Relaxed structures from a DFT study of a proton bound to O at the 180° domain wall on (100) in polar orthorhombic (Pca21) ZrO2

They can include metastable forms and reference structures, such as a clean host or a free molecule. Learned potentials proposed many of the starting structures, and made any amorphous part.

The defect with the wall at one place (HO128Zr64, charge +1), relaxed in r2SCAN+rVV10:
193
Lattice="5.0826 5.0604 0 -5.0826 5.0604 0 -0.0706 -0.079 42.0612" pbc="T T T"
Zr 0.087 4.962 0.169
Zr 0.087 10.022 0.169
O -2.796 5.822 0.609
O 2.287 5.822 0.609
O -1.249 3.436 1.266
O -1.249 8.496 1.266
O 1.291 3.622 1.372
O 1.291 8.682 1.372
O -0.464 0.785 1.964
O -0.463 5.845 1.964
Zr -2.432 4.924 2.458
Zr 2.651 4.924 2.458
Zr 0.065 2.579 2.788
Zr 0.065 7.639 2.788
O -3.102 6.67 3.266
O 1.981 6.67 3.266
O -1.182 3.96 3.872
O 3.901 3.96 3.872
O -3.727 3.941 4.015
O 1.355 3.941 4.015
O -0.597 1.587 4.561
O -0.597 6.648 4.561
Zr -2.46 2.57 5.078
Zr -2.46 7.63 5.078
Zr 0.082 4.922 5.41
Zr 0.082 9.982 5.41
O -3.145 5.912 5.932
O 1.938 5.912 5.932
O -1.184 3.544 6.481
O -1.184 8.605 6.481
O 1.357 3.549 6.655
O 1.357 8.609 6.655
O -0.61 0.85 7.192
O -0.61 5.91 7.192
Zr -2.458 4.92 7.709
Zr 2.625 4.92 7.709
Zr 0.08 2.565 8.036
Zr 0.08 7.625 8.036
O -3.155 6.628 8.578
O 1.927 6.628 8.578
O -1.185 3.934 9.109
O 3.898 3.934 9.11
O -3.725 3.936 9.292
O 1.358 3.936 9.292
O -0.614 1.568 9.826
O -0.614 6.629 9.826
Zr -2.461 2.557 10.34
Zr -2.461 7.618 10.339
Zr 0.079 4.915 10.665
Zr 0.079 9.976 10.665
O -3.158 5.91 11.218
O 1.924 5.91 11.218
O -1.185 3.543 11.742
O -1.185 8.603 11.742
O 1.357 3.538 11.927
O 1.357 8.599 11.927
O -0.618 0.845 12.463
O -0.617 5.906 12.463
Zr -2.461 4.913 12.97
Zr 2.622 4.912 12.97
Zr 0.079 2.557 13.295
Zr 0.079 7.618 13.295
O -3.161 6.618 13.856
O 1.921 6.617 13.856
O -1.186 3.921 14.378
O 3.896 3.922 14.378
O -3.727 3.928 14.563
O 1.357 3.929 14.561
O -0.617 1.559 15.1
O -0.616 6.62 15.099
Zr -2.464 2.546 15.599
Zr -2.463 7.608 15.6
Zr 0.078 4.907 15.925
Zr 0.077 9.965 15.927
O -3.159 5.898 16.49
O 1.923 5.899 16.493
O -1.188 3.536 17.014
O -1.187 8.595 17.017
O 1.355 3.524 17.191
O 1.355 8.585 17.196
O -0.616 0.835 17.739
O -0.617 5.895 17.738
Zr -2.463 4.901 18.226
Zr 2.62 4.901 18.233
Zr 0.074 2.555 18.552
Zr 0.075 7.61 18.562
O -3.161 6.612 19.117
O 1.928 6.614 19.125
O -1.192 3.912 19.656
O 3.892 3.911 19.66
O -3.732 3.926 19.829
O 1.348 3.932 19.817
O -0.601 1.554 20.377
O -0.609 6.61 20.379
Zr -2.463 2.545 20.844
Zr -2.476 7.584 20.836
Zr -4.995 4.912 21.204
Zr 0.072 4.892 21.208
O -3.132 5.859 21.747
O 1.958 5.88 21.776
O -1.2 3.516 22.311
O -1.199 8.573 22.295
O 1.344 3.475 22.41
O 1.36 8.537 22.483
O -0.584 0.806 23.041
O -0.569 5.881 23.04
Zr 2.625 4.776 23.462
Zr -2.455 4.933 23.531
H 2.373 7.26 23.54
Zr 0.093 2.547 23.868
Zr -0.001 7.654 23.86
O 2.088 6.704 24.287
O -3.059 6.702 24.35
O -1.204 3.905 24.934
O 3.87 3.929 24.939
O 1.338 4.011 25.014
O -3.742 3.941 25.055
O -0.433 1.646 25.735
O -0.43 6.706 25.693
Zr -2.437 2.619 26.247
Zr -2.471 7.632 26.185
Zr -4.954 4.913 26.488
Zr 0.112 4.92 26.483
O 2.258 5.799 26.829
O -2.764 5.763 26.867
O 1.264 3.361 27.607
O -1.268 3.678 27.637
O 1.269 8.424 27.645
O -1.276 8.753 27.611
O 0.29 0.727 28.356
O 0.258 5.789 28.351
Zr -2.662 4.937 28.812
Zr 2.41 4.931 28.782
Zr -0.081 2.57 29.125
Zr -0.096 7.643 29.124
O -2.08 6.728 29.516
O 3.013 6.713 29.501
O -3.903 4 30.201
O 1.182 4 30.184
O -1.362 3.94 30.31
O 3.718 3.951 30.304
O 0.545 1.633 30.885
O 0.545 6.692 30.877
Zr -2.648 2.598 31.409
Zr 2.437 2.604 31.411
Zr -0.101 4.943 31.739
Zr -0.101 10.002 31.742
O -1.978 5.921 32.199
O 3.103 5.919 32.2
O 1.165 3.56 32.791
O 1.166 8.616 32.795
O -1.376 3.573 32.948
O -1.375 8.634 32.947
O 0.574 0.865 33.493
O 0.573 5.926 33.491
Zr -2.646 4.938 34.036
Zr 2.436 4.94 34.037
Zr -0.105 2.586 34.368
Zr -0.104 7.647 34.369
O -1.966 6.663 34.855
O 3.116 6.663 34.855
O -3.92 3.965 35.416
O 1.163 3.965 35.414
O -1.379 3.961 35.578
O 3.703 3.962 35.578
O 0.573 1.599 36.13
O 0.574 6.659 36.13
Zr -2.647 2.588 36.663
Zr 2.435 2.588 36.663
Zr -0.106 4.938 36.998
Zr -0.106 9.999 36.998
O -1.975 5.918 37.494
O 3.108 5.918 37.494
O 1.161 3.564 38.049
O 1.161 8.624 38.05
O -1.384 3.55 38.19
O -1.384 8.61 38.189
O 0.531 0.836 38.795
O 0.531 5.897 38.795
Zr -2.632 4.928 39.287
Zr 2.451 4.928 39.287
Zr -0.137 2.583 39.616
Zr -0.137 7.644 39.616
O -2.109 6.725 40.094
O 2.974 6.725 40.094
O -3.857 3.884 40.691
O 1.225 3.884 40.691
O -1.317 4.074 40.794
O 3.766 4.074 40.794
O 0.219 1.685 41.452
O 0.22 6.745 41.452
Zr -2.654 2.544 41.906
Zr 2.429 2.544 41.906

The defect with the wall at one place (HO128Zr64, charge +1), relaxed in r2SCAN+rVV10:
193
Lattice="5.0826 5.0604 0 -5.0826 5.0604 0 -0.0706 -0.079 42.0612" pbc="T T T"
Zr 0.093 4.957 0.169
Zr 0.093 10.017 0.169
O -2.791 5.818 0.609
O 2.292 5.817 0.609
O -1.242 3.432 1.266
O -1.242 8.492 1.266
O 1.298 3.617 1.372
O 1.298 8.677 1.372
O -0.458 0.78 1.965
O -0.458 5.841 1.964
Zr -2.426 4.919 2.458
Zr 2.657 4.919 2.459
Zr 0.071 2.574 2.788
Zr 0.071 7.635 2.788
O -3.096 6.666 3.266
O 1.987 6.666 3.266
O -1.176 3.956 3.872
O 3.907 3.955 3.872
O -3.722 3.937 4.016
O 1.361 3.937 4.016
O -0.591 1.583 4.561
O -0.591 6.644 4.561
Zr -2.455 2.566 5.078
Zr -2.455 7.626 5.078
Zr 0.087 4.918 5.411
Zr 0.087 9.978 5.411
O -3.14 5.909 5.932
O 1.943 5.909 5.932
O -1.18 3.541 6.481
O -1.18 8.601 6.481
O 1.362 3.545 6.656
O 1.361 8.606 6.656
O -0.605 0.847 7.193
O -0.605 5.907 7.193
Zr -2.455 4.917 7.71
Zr 2.628 4.918 7.71
Zr 0.083 2.562 8.037
Zr 0.083 7.623 8.037
O -3.153 6.626 8.578
O 1.93 6.626 8.578
O -1.183 3.932 9.11
O 3.9 3.932 9.11
O -3.723 3.933 9.293
O 1.359 3.933 9.293
O -0.613 1.567 9.826
O -0.613 6.627 9.826
Zr -2.46 2.556 10.34
Zr -2.46 7.616 10.34
Zr 0.08 4.913 10.666
Zr 0.08 9.974 10.666
O -3.159 5.909 11.218
O 1.924 5.909 11.218
O -1.185 3.542 11.742
O -1.185 8.603 11.742
O 1.356 3.537 11.928
O 1.356 8.598 11.928
O -0.619 0.845 12.462
O -0.619 5.905 12.463
Zr -2.463 4.913 12.971
Zr 2.62 4.913 12.97
Zr 0.076 2.557 13.296
Zr 0.076 7.618 13.295
O -3.164 6.618 13.856
O 1.918 6.617 13.856
O -1.19 3.922 14.378
O 3.893 3.923 14.379
O -3.73 3.928 14.564
O 1.353 3.93 14.562
O -0.622 1.56 15.1
O -0.621 6.621 15.099
Zr -2.469 2.547 15.6
Zr -2.468 7.609 15.6
Zr 0.073 4.908 15.925
Zr 0.071 9.967 15.928
O -3.166 5.901 16.491
O 1.915 5.902 16.494
O -1.195 3.539 17.014
O -1.194 8.598 17.017
O 1.348 3.527 17.193
O 1.348 8.587 17.198
O -0.626 0.838 17.737
O -0.627 5.898 17.737
Zr -2.471 4.904 18.227
Zr 2.612 4.905 18.234
Zr 0.064 2.558 18.552
Zr 0.066 7.613 18.562
O -3.175 6.612 19.119
O 1.915 6.614 19.128
O -1.202 3.915 19.657
O 3.882 3.914 19.66
O -3.742 3.927 19.834
O 1.338 3.933 19.821
O -0.617 1.556 20.372
O -0.626 6.611 20.372
Zr -2.474 2.547 20.849
Zr -2.488 7.586 20.837
Zr -5.008 4.918 21.203
Zr 0.057 4.897 21.207
O -3.153 5.868 21.752
O 1.935 5.887 21.779
O -1.212 3.521 22.312
O -1.211 8.578 22.295
O 1.332 3.481 22.418
O 1.348 8.546 22.497
O -0.617 0.821 23.021
O -0.599 5.897 23.022
Zr 2.61 4.78 23.46
Zr -2.47 4.938 23.535
H 2.337 7.244 23.565
Zr 0.073 2.549 23.869
Zr -0.021 7.659 23.863
O 2.038 6.687 24.306
O -3.113 6.677 24.376
O -1.204 3.937 24.936
O 3.87 3.957 24.932
O 1.342 3.992 25.043
O -3.745 3.916 25.09
O -0.557 6.67 25.648
O -0.554 1.619 25.682
Zr 2.609 2.596 26.195
Zr -2.431 2.635 26.258
Zr -4.985 4.939 26.51
Zr 0.088 4.944 26.506
O 1.993 5.905 26.928
O -3.075 5.884 26.977
O -1.187 3.597 27.587
O -1.191 8.648 27.555
O 1.345 3.548 27.672
O 1.351 8.616 27.71
O -0.472 0.826 28.343
O -0.462 5.888 28.339
Zr -2.459 4.967 28.829
Zr 2.623 4.957 28.801
Zr 0.128 2.608 29.142
Zr 0.114 7.673 29.135
O -2.809 6.825 29.502
O 2.268 6.809 29.495
O 3.804 3.86 30.246
O -1.275 3.847 30.254
O -3.817 4.179 30.267
O 1.265 4.179 30.252
O 0.258 1.746 30.999
O 0.251 6.809 30.997
Zr -2.663 2.604 31.427
Zr 2.424 2.61 31.432
Zr -0.091 4.952 31.751
Zr -0.091 10.011 31.754
O -2.082 5.874 32.148
O 3 5.873 32.151
O 1.182 3.53 32.826
O 1.182 8.587 32.829
O -1.361 3.585 32.939
O -1.361 8.646 32.94
O 0.539 0.832 33.521
O 0.538 5.892 33.521
Zr -2.647 4.928 34.039
Zr 2.435 4.93 34.04
Zr -0.102 2.585 34.371
Zr -0.101 7.645 34.372
O -1.983 6.67 34.834
O 3.1 6.67 34.835
O -3.915 3.965 35.429
O 1.167 3.964 35.428
O -1.374 3.956 35.576
O 3.708 3.956 35.576
O 0.566 1.601 36.137
O 0.567 6.661 36.137
Zr -2.645 2.584 36.663
Zr 2.437 2.583 36.662
Zr -0.1 4.932 37
Zr -0.1 9.992 37
O -1.976 5.909 37.488
O 3.106 5.909 37.488
O 1.168 3.556 38.054
O 1.168 8.616 38.054
O -1.379 3.544 38.188
O -1.379 8.604 38.188
O 0.533 0.828 38.797
O 0.533 5.889 38.797
Zr -2.627 4.922 39.287
Zr 2.456 4.922 39.286
Zr -0.131 2.579 39.616
Zr -0.131 7.639 39.616
O -2.105 6.72 40.092
O 2.977 6.721 40.092
O -3.85 3.879 40.693
O 1.232 3.879 40.693
O -1.311 4.069 40.794
O 3.772 4.069 40.794
O 0.223 1.68 41.453
O 0.224 6.74 41.453
Zr -2.647 2.539 41.905
Zr 2.436 2.539 41.906

The defect with the wall at one place (HO128Zr64, charge +1), relaxed in r2SCAN+rVV10:
193
Lattice="5.0826 5.0604 0 -5.0826 5.0604 0 -0.0706 -0.079 42.0612" pbc="T T T"
Zr 0.082 4.961 0.176
Zr 0.082 10.022 0.176
O -2.791 5.825 0.62
O 2.291 5.825 0.62
O -1.249 3.44 1.278
O -1.249 8.5 1.278
O 1.292 3.627 1.382
O 1.292 8.687 1.382
O -0.458 0.789 1.977
O -0.458 5.85 1.977
Zr -2.428 4.932 2.465
Zr 2.654 4.932 2.465
Zr 0.069 2.585 2.793
Zr 0.069 7.646 2.793
O -3.095 6.68 3.278
O 1.988 6.68 3.278
O -1.175 3.97 3.881
O 3.908 3.97 3.881
O -3.721 3.952 4.024
O 1.362 3.952 4.024
O -0.588 1.6 4.573
O -0.588 6.66 4.573
Zr -2.451 2.584 5.083
Zr -2.451 7.645 5.083
Zr 0.092 4.935 5.415
Zr 0.092 9.995 5.415
O -3.134 5.927 5.943
O 1.949 5.927 5.943
O -1.173 3.561 6.49
O -1.173 8.622 6.491
O 1.37 3.565 6.663
O 1.37 8.625 6.663
O -0.594 0.868 7.204
O -0.594 5.928 7.204
Zr -2.444 4.941 7.713
Zr 2.639 4.941 7.713
Zr 0.095 2.585 8.04
Zr 0.095 7.645 8.041
O -3.137 6.652 8.588
O 1.946 6.652 8.587
O -1.167 3.958 9.118
O 3.916 3.958 9.118
O -3.708 3.961 9.297
O 1.375 3.961 9.297
O -0.594 1.595 9.837
O -0.594 6.655 9.838
Zr -2.441 2.586 10.341
Zr -2.441 7.646 10.342
Zr -4.981 4.942 10.669
Zr 0.101 4.942 10.668
O -3.134 5.937 11.225
O 1.948 5.937 11.225
O -1.162 3.574 11.75
O -1.162 8.634 11.75
O 1.38 3.566 11.929
O 1.38 8.627 11.929
O -0.587 0.875 12.475
O -0.587 5.936 12.476
Zr -2.436 4.945 12.971
Zr 2.646 4.947 12.971
Zr 0.105 2.592 13.298
Zr 0.108 7.652 13.296
O -3.124 6.658 13.858
O 1.958 6.66 13.857
O -1.158 3.96 14.385
O 3.925 3.959 14.385
O -3.699 3.971 14.559
O 1.382 3.971 14.556
O -0.573 1.603 15.12
O -0.575 6.665 15.12
Zr -2.432 2.588 15.6
Zr -2.431 7.648 15.592
Zr -4.97 4.942 15.929
Zr 0.115 4.95 15.928
O -3.111 5.933 16.49
O 1.98 5.922 16.48
O -1.152 3.583 17.018
O -1.153 8.635 17.025
O 1.394 3.56 17.167
O 1.384 8.617 17.179
O -0.542 0.854 17.782
O -0.541 5.922 17.797
Zr -2.438 4.947 18.235
Zr 2.655 4.929 18.228
Zr 0.14 2.609 18.526
Zr 0.122 7.67 18.56
O -3.042 6.703 19.097
O 2.029 6.693 19.061
O -1.161 3.944 19.651
O 3.903 3.929 19.678
O -3.715 4.001 19.786
O 1.363 3.998 19.784
O -0.424 1.68 20.427
O -0.365 6.757 20.552
Zr -2.376 2.522 20.794
Zr -2.466 7.641 20.891
Zr 0.092 4.856 21.21
Zr -4.993 4.966 21.166
O -2.804 5.753 21.616
O 2.355 5.758 21.618
H 0.482 7.589 21.611
O 1.108 8.169 22.194
O 1.22 3.331 22.342
O -1.363 3.641 22.367
O -1.297 8.712 22.387
O 0.279 0.679 23.079
O 0.232 5.74 23.091
Zr 2.396 4.893 23.517
Zr -2.689 4.952 23.534
Zr -0.135 2.55 23.85
Zr -0.168 7.566 23.927
O -2.093 6.67 24.292
O 3.003 6.663 24.279
O -3.937 3.929 24.856
O 1.142 3.951 24.929
O -1.399 3.916 25.052
O 3.675 3.892 25.081
O 0.523 1.584 25.604
O 0.522 6.644 25.638
Zr 2.409 7.626 26.146
Zr 2.38 2.577 26.189
Zr -0.139 4.898 26.49
Zr 4.94 4.918 26.479
O -2.003 5.896 26.947
O 3.083 5.897 26.955
O 1.123 3.532 27.547
O 1.128 8.602 27.507
O -1.414 3.544 27.695
O -1.417 8.613 27.709
O 0.55 0.849 28.222
O 0.55 5.902 28.233
Zr -2.681 4.917 28.782
Zr 2.405 4.922 28.797
Zr -0.136 2.559 29.125
Zr -0.135 7.619 29.112
O -1.989 6.633 29.602
O 3.097 6.635 29.609
O -3.952 3.94 30.147
O 1.132 3.943 30.162
O -1.41 3.935 30.333
O 3.674 3.933 30.337
O 0.563 1.569 30.859
O 0.56 6.633 30.86
Zr -2.675 2.569 31.42
Zr 2.411 2.567 31.42
Zr -0.132 4.923 31.746
Zr 4.95 4.921 31.746
O -1.979 5.913 32.245
O 3.103 5.914 32.245
O 1.135 3.546 32.789
O 1.135 8.608 32.787
O -1.406 3.551 32.967
O -1.405 8.612 32.968
O 0.563 0.856 33.496
O 0.564 5.917 33.496
Zr -2.668 4.924 34.048
Zr 2.415 4.924 34.048
Zr -0.128 2.568 34.375
Zr -0.129 7.628 34.376
O -1.979 6.642 34.88
O 3.104 6.641 34.88
O -3.943 3.944 35.422
O 1.14 3.945 35.422
O -1.4 3.947 35.594
O 3.683 3.947 35.594
O 0.561 1.581 36.141
O 0.561 6.642 36.141
Zr -2.665 2.574 36.673
Zr 2.417 2.574 36.673
Zr -0.122 4.925 37.006
Zr -0.122 9.985 37.006
O -1.985 5.909 37.51
O 3.098 5.909 37.51
O 1.148 3.557 38.061
O 1.148 8.617 38.06
O -1.398 3.539 38.203
O -1.398 8.599 38.204
O 0.521 0.829 38.806
O 0.521 5.89 38.806
Zr -2.642 4.923 39.295
Zr 2.441 4.923 39.295
Zr -0.145 2.577 39.624
Zr -0.145 7.638 39.624
O -2.116 6.72 40.107
O 2.967 6.72 40.107
O -3.865 3.882 40.703
O 1.218 3.882 40.703
O -1.324 4.07 40.806
O 3.759 4.07 40.806
O 0.216 1.683 41.465
O 0.216 6.743 41.465
Zr -2.655 2.547 41.913
Zr 2.428 2.547 41.913
